Crystal record: CaBe5As4 (P-3m1)

CaBe5As4 was built from CaMg5As4 (P-3m1; itself a constructed crystal) by replacing Mg by Be.

Method
The geometry is from r2SCAN (our DFT code, 500 eV cutoff) under symmetry constraints. Single-point runs followed with the hybrid HSE06 (our DFT code). Values from PBEsol (our DFT code) and the machine-learned potential PET-MAD-S 1.6 follow a separate relaxation.

Computing times, on virtual CPUs of a shared AMD EPYC server
Method | k-points | One run
r2SCAN (our DFT code) | 8×8×2 | 27 s on 1 CPU
r2SCAN (VASP) | 8×8×2 | not given
PBEsol (our DFT code) | 8×8×2 | 17 s on 1 CPU
MVS (VASP) | 8×8×2 | not given
LAK (VASP) | 8×8×2 | not given
HSEsol (our DFT code) | 5×5×1 | 26 s on 1 CPU
HSE06 (our DFT code) | 8×8×2 | 45 s on 2 CPUs
PET-MAD-S 1.6 | n/a | under 1 s on 1 CPU
One run is the wall time to compute the 10-atom cell from scratch, at fixed geometry with those k-points, plus any analysis of its bands, orbitals and charges, which differs between methods.

A machine-learned potential finds that this structure, once disturbed, distorts and gains at least 71 meV per atom.

Structure
The crystal is trigonal (P-3m1). Its primitive cell in extended XYZ format, in Å:
10
Lattice="1.8802 0 3.2565 -3.7603 0 0 0 -12.8175 0" pbc="T T T"
Be 0 -6.409 0
Be -1.88 -2.657 1.086
Be 0 -10.161 2.171
Be -1.88 -8.608 1.086
Be 0 -4.209 2.171
Ca 0 0 0
As -1.88 -4.991 1.086
As 0 -7.826 2.171
As -1.88 -10.882 1.086
As 0 -1.935 2.171

Properties
Property | r2SCAN | HSE06 | PBEsol | PET-MAD-S 1.6
Band gap (eV) | 0.61 | 0.86 | 0.28 | n/a
Formation energy (eV/atom) | −0.365 | n/a | −0.284 | −0.341
Volume per atom (Å³) | 15.70 | n/a | 15.33 | 15.75
Harmonic-mean electron mass (m_e) | 0.452 | 0.439 | n/a | n/a
Harmonic-mean hole mass (m_e) | 0.31 | 0.30 | n/a | n/a
Highest TO phonon at Γ (cm⁻¹) | n/a | n/a | 509 | 503

In r2SCAN the gap is indirect; the valence edge is mainly As p; the conduction edge is mainly Be s and Ca d.

Stability
At 0 K, PBEsol finds it unstable against strain.